Relaxed structures: P63mc PbI2(0001) [4H polytype] on I-42d CuGaSe2(110)

7 cells of PbI2(0001) on 3 of CuGaSe2(110), with [1-100] along [1-10]; the film is strained by +3.5% and +0.0% in the plane and −1.9% along its normal. The learned potential PET-MAD placed the film on the substrate, for up to three pairs of terminations. DFT then relaxed up to 6 Å on each side of the interface, with the rest of the substrate held and the rest of the film rigid, and the same atoms of each slab alone.

The interface (36 Cu, 36 Ga, 56 I, 28 Pb and 72 Se atoms), relaxed in r2SCAN+rVV10:
228
Lattice="4.6083 6.4309 0 -15.7654 6.4309 0 0 0 64" pbc="T T F"
Se -3.401 2.473 7.06
Se -12.375 8.904 7.06
Se -5.584 8.904 7.06
Se -7.937 5.7 7.401
Se -1.146 5.7 7.401
Se -10.12 12.131 7.401
Cu -8.285 3.41 8.005
Cu -1.493 3.41 8.005
Ga -12.689 6.819 7.98
Ga -5.898 6.819 7.98
Ga 0.893 6.818 7.98
Cu -10.468 9.84 8.005
Cu -4.291 3.028 9.201
Cu -13.265 9.459 9.201
Cu -6.474 9.459 9.201
Se 0.098 2.422 9.414
Se -11.276 5.522 9.41
Se -4.485 5.522 9.41
Se 2.306 5.522 9.41
Ga -9.042 6.434 9.399
Ga -2.25 6.434 9.399
Ga 4.541 6.434 9.399
Se -8.877 8.853 9.414
Se -2.086 8.853 9.414
Se -3.354 2.401 11.345
Se -12.328 8.832 11.345
Se -5.537 8.832 11.345
Ga -7.858 3.226 11.369
Ga -1.067 3.226 11.369
Se -7.863 5.647 11.389
Se -1.071 5.647 11.389
Cu -12.377 6.423 11.355
Cu -5.586 6.423 11.355
Cu 1.205 6.423 11.355
Ga -10.041 9.657 11.369
Se -10.045 12.078 11.389
Cu 0 0 13.348
Ga -4.487 3.215 13.348
Ga 2.304 3.215 13.348
Se -11.239 5.639 13.333
Se -4.448 5.639 13.333
Se 2.343 5.639 13.333
Cu -8.974 6.431 13.348
Cu -2.183 6.431 13.348
Ga -6.67 9.646 13.348
Se 0.021 2.399 13.363
Se -8.953 8.83 13.363
Se -2.161 8.83 13.363
Se -3.356 2.424 15.341
Cu -7.883 3.215 15.326
Cu -1.091 3.215 15.326
Se -7.861 5.615 15.311
Se -1.07 5.615 15.311
Ga -12.37 6.431 15.326
Ga -5.579 6.431 15.326
Ga 1.213 6.431 15.326
Se -12.331 8.855 15.341
Se -5.539 8.855 15.341
Cu -10.066 9.646 15.326
Se -10.044 12.045 15.311
Ga 0 0 17.304
Se 0.039 2.424 17.289
Cu -4.487 3.215 17.304
Cu 2.304 3.215 17.304
Se -11.257 5.615 17.319
Se -4.466 5.615 17.319
Se 2.326 5.615 17.319
Ga -8.974 6.431 17.304
Ga -2.183 6.431 17.304
Se -8.935 8.855 17.289
Se -2.144 8.855 17.289
Cu -6.67 9.646 17.304
Se -3.374 2.399 19.267
Ga -7.883 3.215 19.282
Ga -1.091 3.215 19.282
Se -7.843 5.639 19.297
Se -1.052 5.639 19.297
Cu -12.37 6.431 19.282
Cu -5.579 6.431 19.282
Cu 1.213 6.431 19.282
Se -12.348 8.83 19.267
Se -5.557 8.83 19.267
Ga -10.066 9.646 19.282
Se -10.026 12.07 19.297
Se -11.239 5.639 21.244
Se -4.448 5.639 21.244
Se 2.343 5.639 21.244
Cu 0 0 21.26
Se 0.021 2.399 21.275
Ga -4.487 3.215 21.26
Ga 2.304 3.215 21.26
Cu -8.974 6.431 21.26
Cu -2.183 6.431 21.26
Se -8.953 8.83 21.275
Se -2.161 8.83 21.275
Ga -6.67 9.646 21.26
Cu -7.883 3.215 23.238
Cu -1.091 3.215 23.238
Se -7.861 5.615 23.222
Se -1.07 5.615 23.222
Ga -12.37 6.431 23.238
Ga -5.579 6.431 23.238
Ga 1.213 6.431 23.238
Cu -10.066 9.646 23.238
Se -10.044 12.045 23.222
Se -3.356 2.424 23.253
Se -12.331 8.855 23.253
Se -5.539 8.855 23.253
Se 0.025 2.43 25.192
Cu -4.498 3.202 25.231
Cu 2.295 3.201 25.232
Se -11.236 5.612 25.241
Se -4.446 5.608 25.239
Se 2.347 5.608 25.238
Ga -15.743 6.44 25.212
Ga -8.954 6.443 25.211
Ga -2.164 6.443 25.209
Se -8.952 8.865 25.198
Se -2.162 8.865 25.197
Cu -6.678 9.634 25.237
Se -3.388 2.282 27.159
Ga -1.147 3.2 27.19
Se -7.793 5.634 27.182
Se -0.996 5.626 27.172
Se -12.364 8.741 27.175
Se -5.569 8.716 27.169
Ga -10.116 9.641 27.202
Ga -3.328 9.637 27.2
Se -9.956 12.068 27.174
Cu -5.423 6.239 27.366
Cu 1.373 6.239 27.37
Cu -12.197 6.266 27.368
Cu -0.339 0.194 28.635
Ga -4.785 3.55 28.619
Ga 2.003 3.615 28.61
Cu -9.354 6.624 28.629
Cu -2.57 6.594 28.613
Ga -6.962 10.008 28.617
Se -0.033 2.48 29.195
Se -9.009 8.904 29.207
Se -2.223 8.874 29.199
Se -11.29 5.694 29.484
Se -4.503 5.666 29.476
Se 2.319 5.726 29.485
I -3.311 2.361 32.357
I -7.161 5.087 32.425
I -10.527 12.439 32.388
I -11.055 7.89 32.489
I -6.723 9.558 32.454
I 0.884 4.073 32.581
I -2.867 6.895 32.556
Pb -9.807 5.394 34.243
Pb 2.504 6.333 34.193
Pb -5.951 2.671 34.276
Pb -5.593 7.201 34.326
Pb -9.432 10.01 34.264
Pb -1.761 4.453 34.37
Pb -13.666 8.123 34.379
I -12.44 5.689 36.139
I -0.132 6.665 36.077
I -8.291 7.558 36.101
I -4.028 9.439 36.092
I -12.087 10.397 36.087
I -0.611 2.003 36.158
I -4.423 4.807 36.186
I -3.209 2.425 39.396
I 1.018 4.263 39.396
I -7.055 5.181 39.396
I -2.828 7.019 39.396
I -10.901 7.937 39.396
I -6.674 9.775 39.396
I -10.52 12.531 39.396
Pb -0.539 2.093 41.233
Pb -4.385 4.849 41.233
Pb -12.458 5.768 41.233
Pb -0.158 6.686 41.233
Pb -8.231 7.605 41.233
Pb -4.004 9.442 41.233
Pb -12.077 10.361 41.233
I -5.936 2.684 43.072
I -1.709 4.522 43.072
I -9.782 5.44 43.072
I 2.518 6.359 43.072
I -5.555 7.278 43.072
I -13.628 8.196 43.072
I -9.401 10.034 43.072
I -3.255 2.361 46.33
I 0.973 4.198 46.33
I -7.101 5.117 46.33
I -2.873 6.954 46.33
I -10.947 7.873 46.33
I -6.72 9.71 46.33
I -10.566 12.466 46.33
Pb -5.926 2.695 48.16
Pb -1.699 4.533 48.16
Pb -9.772 5.451 48.16
Pb 2.528 6.37 48.16
Pb -5.545 7.289 48.16
Pb -13.618 8.207 48.16
Pb -9.391 10.045 48.16
I -0.529 2.103 49.994
I -4.375 4.859 49.994
I -12.448 5.778 49.994
I -0.148 6.697 49.994
I -8.221 7.615 49.994
I -3.994 9.453 49.994
I -12.067 10.371 49.994
I -3.153 2.491 53.255
I 1.074 4.328 53.255
I -6.999 5.247 53.255
I -15.072 6.165 53.255
I -2.772 7.084 53.255
I -10.845 8.003 53.255
I -6.618 9.84 53.255
Pb -0.485 2.158 55.087
Pb -4.331 4.914 55.087
Pb -12.404 5.832 55.087
Pb -0.104 6.751 55.087
Pb -8.177 7.67 55.087
Pb -3.95 9.507 55.087
Pb -12.023 10.426 55.087
I -5.891 2.743 56.928
I -1.664 4.58 56.928
I -9.737 5.499 56.928
I 2.563 6.417 56.928
I -5.51 7.336 56.928
I -13.584 8.255 56.928
I -9.356 10.092 56.928

The strained slab of P63mc PbI2(0001) [4H polytype] alone (56 I and 28 Pb atoms), relaxed in r2SCAN+rVV10:
84
Lattice="4.6083 6.4309 0 -15.7654 6.4309 0 0 0 38.4" pbc="T T F"
I -2.921 6.888 6.948
I -10.995 7.806 6.95
I -6.768 9.641 6.949
I -10.613 12.397 6.948
I -3.303 2.294 6.951
I 0.924 4.13 6.952
I -7.149 5.05 6.95
Pb -5.974 2.628 8.789
Pb -1.747 4.465 8.789
Pb -9.819 5.384 8.79
Pb 2.483 6.302 8.79
Pb -5.591 7.22 8.791
Pb -13.666 8.138 8.79
Pb -9.438 9.977 8.79
I -0.57 2.047 10.622
I -4.415 4.801 10.624
I -12.489 5.72 10.621
I -0.19 6.64 10.621
I -8.261 7.559 10.622
I -4.035 9.396 10.622
I -12.11 10.314 10.622
I -3.205 2.432 13.921
I 1.022 4.27 13.921
I -7.051 5.189 13.921
I -2.824 7.026 13.921
I -10.897 7.945 13.921
I -6.67 9.782 13.921
I -10.516 12.538 13.921
Pb -0.535 2.1 15.757
Pb -4.381 4.856 15.757
Pb -12.455 5.775 15.757
Pb -0.154 6.694 15.757
Pb -8.227 7.612 15.757
Pb -4 9.45 15.757
Pb -12.074 10.368 15.757
I -5.932 2.692 17.597
I -1.705 4.529 17.597
I -9.778 5.448 17.597
I 2.522 6.366 17.597
I -5.551 7.285 17.597
I -13.624 8.204 17.597
I -9.397 10.041 17.597
I -3.251 2.368 20.854
I 0.976 4.205 20.854
I -7.097 5.124 20.854
I -2.87 6.961 20.854
I -10.943 7.88 20.854
I -6.716 9.718 20.854
I -10.562 12.474 20.854
Pb -5.923 2.703 22.684
Pb -1.695 4.54 22.684
Pb -9.769 5.459 22.684
Pb 2.532 6.377 22.684
Pb -5.541 7.296 22.684
Pb -13.615 8.215 22.684
Pb -9.388 10.052 22.684
I -0.525 2.111 24.518
I -4.371 4.867 24.518
I -12.445 5.785 24.518
I -0.144 6.704 24.518
I -8.217 7.623 24.518
I -3.99 9.46 24.518
I -12.063 10.379 24.518
I -3.149 2.498 27.779
I 1.078 4.335 27.779
I -6.995 5.254 27.779
I -15.069 6.173 27.779
I -2.768 7.091 27.779
I -10.841 8.01 27.779
I -6.614 9.847 27.779
Pb -0.481 2.165 29.612
Pb -4.327 4.921 29.612
Pb -12.401 5.84 29.612
Pb -0.1 6.758 29.612
Pb -8.173 7.677 29.612
Pb -3.946 9.514 29.612
Pb -12.02 10.433 29.612
I -5.888 2.75 31.452
I -1.66 4.587 31.452
I -9.734 5.506 31.452
I 2.567 6.425 31.452
I -5.507 7.343 31.452
I -13.58 8.262 31.452
I -9.353 10.1 31.452
